Relaxed structures from a DFT study of these cases:
- bulk wurtzite AlN; stress-free
- bulk cubic perovskite SrMoO3; stress-free
- a shorted capacitor of wurtzite AlN (0001) between MoO2-ended SrMoO3(001) electrodes; 8 cation planes thick, cubic perovskite SrMoO3 strained to fit the film, single domain

They can include metastable forms, forms that only their symmetry keeps from distorting, and reference structures, such as a clean host or a free molecule. Many lattices were held, and may come from another functional. Learned potentials proposed many of the starting structures, and made any amorphous part.

A periodic stack of film and electrode (72 Al, 20 Mo, 72 N, 55 O and 15 Sr atoms), relaxed in r2SCAN+rVV10 with its third lattice vector free:
234
Lattice="0 5.3705 0 -13.953 2.6853 0 -6.3711 -1.3699 34.7475" pbc="T T T"
Al -1.499 2.699 0.033
Al -12.458 5.393 0.033
Al -7.75 2.678 0.11
Al -6.245 5.343 0.063
Al -13.97 7.981 0.306
N -10.875 2.69 1.827
N -3.114 5.371 1.811
N -4.6 2.667 1.884
N -1.579 2.679 1.943
N -12.387 5.365 1.947
N -9.346 5.363 1.888
N -7.815 2.675 1.992
N -6.211 5.416 1.964
N -13.969 2.691 2.126
Al -6.199 3.574 2.377
Al -4.646 0.902 2.479
Al -1.606 0.903 2.522
Al -12.383 3.589 2.529
Al -9.346 3.585 2.494
Al -3.111 3.597 2.481
Al -13.963 6.229 2.52
Al -10.861 6.286 2.487
Al -7.786 6.256 2.504
N -6.208 3.574 4.345
N -4.653 0.897 4.387
N -1.591 0.899 4.419
N -12.395 3.584 4.425
N -9.336 3.59 4.396
N -3.116 3.6 4.39
N -13.967 6.244 4.424
N -10.864 6.285 4.394
N -7.78 6.255 4.405
Al -13.971 2.686 4.944
Al -7.761 2.692 4.927
Al -4.671 2.691 4.943
Al -6.214 5.36 4.929
Al -10.859 2.688 4.998
Al -1.578 2.689 4.977
Al -12.407 5.375 4.981
Al -9.324 5.374 4.976
Al -3.126 5.374 4.992
N -7.769 2.692 6.85
N -13.969 2.691 6.865
N -10.862 2.684 6.892
N -4.669 2.689 6.859
N -1.572 2.69 6.881
N -12.411 5.375 6.883
N -9.323 5.372 6.878
N -6.217 5.372 6.852
N -3.121 5.372 6.889
Al -4.676 0.901 7.434
Al -1.565 0.897 7.441
Al -12.417 3.582 7.441
Al -9.311 3.583 7.447
Al -6.221 3.584 7.424
Al -3.124 3.581 7.443
Al -13.968 6.27 7.433
Al -7.767 6.273 7.42
Al -10.864 6.268 7.46
N -7.771 0.902 9.333
N -4.674 0.903 9.345
N -12.413 3.583 9.346
N -6.222 3.583 9.336
N -3.12 3.583 9.346
N -13.964 6.267 9.34
N -15.517 3.584 9.352
N -9.315 3.584 9.356
N -10.865 6.27 9.362
Al -3.122 0.004 9.904
Al -13.96 2.685 9.905
Al -10.866 2.69 9.928
Al -7.767 2.686 9.918
Al -4.672 2.695 9.909
Al -15.516 5.38 9.907
Al -12.415 5.371 9.915
Al -9.313 5.375 9.92
Al -6.227 5.373 9.901
N -3.125 0.006 11.814
N -13.956 2.684 11.803
N -10.869 2.687 11.844
N -7.769 2.684 11.831
N -4.67 2.701 11.821
N -15.513 5.387 11.816
N -12.411 5.367 11.821
N -9.315 5.372 11.83
N -6.234 5.374 11.803
Al -15.507 3.583 12.342
Al -7.771 0.895 12.406
Al -4.688 0.902 12.355
Al -12.425 3.585 12.405
Al -9.317 3.585 12.406
Al -6.225 3.595 12.389
Al -3.112 3.587 12.387
Al -13.95 6.272 12.387
Al -10.865 6.26 12.403
N -4.706 0.907 14.247
N -15.501 3.578 14.221
N -7.77 0.894 14.323
N -12.441 3.584 14.322
N -9.319 3.581 14.318
N -6.226 3.605 14.3
N -3.102 3.59 14.32
N -13.931 6.269 14.291
N -10.858 6.254 14.314
Al -3.122 0.071 14.776
Al -4.685 2.682 14.824
Al -15.467 5.342 14.814
Al -14.001 2.675 14.885
Al -10.883 2.682 14.857
Al -7.763 2.688 14.879
Al -12.398 5.369 14.91
Al -9.314 5.365 14.91
Al -6.219 5.383 14.899
N -3.139 0.126 16.628
N -10.922 2.684 16.738
N -4.643 2.705 16.722
N -15.453 5.335 16.688
N -14.055 2.644 16.808
N -7.723 2.687 16.783
N -9.307 5.358 16.835
N -6.212 0.032 16.862
N -12.369 5.352 16.864
Al -17.018 6.349 16.956
Al -12.49 3.513 17.315
Al -6.163 3.573 17.33
Al -10.817 0.948 17.39
Al -7.782 0.913 17.415
Al -4.626 0.949 17.386
Al -9.345 3.533 17.36
Al -15.587 3.613 17.423
Al -13.959 6.219 17.382
O -16.699 6.665 18.622
O -12.738 3.484 19.1
O -7.733 0.938 19.248
O -4.82 1.004 19.17
O -10.764 1.07 19.237
O -13.784 6.067 19.221
O -15.83 3.795 19.252
Mo -6.129 4.959 19.611
Mo -9.063 2.423 19.723
O -7.588 3.63 19.857
Mo -11.941 4.978 19.854
Mo -15.331 1.64 20.014
Mo -16.895 5.336 20.085
O -4.666 3.72 20.325
O -10.41 3.811 20.253
Sr -6.173 2.315 21.653
O -6.299 -0.168 21.764
O -9.258 1.953 21.835
O -14.657 2.237 21.794
Sr -11.817 2.357 21.838
Sr -8.862 4.931 21.774
O -12.165 5.157 21.786
O -17.344 4.701 21.909
Sr -17.626 2.29 22.146
Sr -14.652 4.822 22.191
O -7.615 3.414 23.614
O -10.321 3.826 23.661
Mo -6.366 -0.471 23.84
Mo -9.174 2.243 23.816
O -4.955 3.549 23.782
O -7.9 0.752 23.95
O -13.101 3.364 23.889
Mo -11.915 4.935 23.908
O -16.188 6.366 23.878
O -4.945 0.879 24.019
O -10.78 1.153 23.972
Mo -14.676 2.205 23.956
O -15.971 3.671 24.023
Mo -17.475 4.917 23.964
O -13.499 6.029 24.064
O -6.386 -0.584 25.821
Sr -6.419 2.2 25.804
O -9.16 2.359 25.87
O -11.802 4.824 25.946
Sr -9.205 4.931 25.879
O -14.768 2.206 26.003
Sr -11.969 2.206 26.011
Sr -17.472 2.258 25.965
O -17.42 5.008 25.965
Sr -14.705 4.896 26.082
O -7.922 0.675 27.723
O -5.129 1.07 27.695
Mo -6.337 -0.464 27.848
O -13.309 0.862 27.901
Mo -9.087 2.23 27.929
O -7.508 3.36 27.882
O -13.288 3.548 27.915
O -18.699 6.472 27.881
O -10.627 1.027 27.957
Mo -14.712 2.205 28.047
O -16.227 3.443 28.02
Mo -17.529 4.915 27.969
Mo -11.879 4.907 28.009
O -10.36 3.7 28.056
O -15.994 6.111 28.105
O -6.338 -0.334 29.731
O -8.938 2.179 29.901
O -17.722 4.844 29.918
O -14.545 2.252 30.001
O -12.053 4.899 29.966
Sr -8.952 -0.454 30.097
Sr -17.67 2.218 30.128
Sr -11.883 2.209 30.102
Sr -14.708 4.931 30.142
Sr -6.349 2.231 30.17
O -16.209 0.858 31.712
O -10.448 0.907 31.693
O -10.441 3.567 31.724
O -16.157 3.58 31.76
O -7.674 3.601 31.847
O -18.991 6.282 31.847
O -7.652 0.864 31.942
O -13.322 0.859 32.043
Mo -9.09 2.205 32.013
Mo -14.681 2.291 32.045
O -18.977 3.546 31.973
Mo -17.549 4.902 32.007
Mo -11.926 4.855 32.022
N -13.299 3.568 32.152
Mo -6.354 -0.498 32.614
N -9.416 2.204 34.04
N -15.588 2.21 34.104
N -17.262 4.893 34.073
N -11.146 4.897 34.066
N -7.781 -0.481 34.254
N -18.936 2.207 34.267
N -6.374 2.261 34.399
N -12.605 2.201 34.51
O -14.17 4.903 34.487
Al -17.246 1.361 34.621
Al -9.481 4.046 34.605
Al -11.05 1.324 34.693
Al -15.697 3.986 34.723
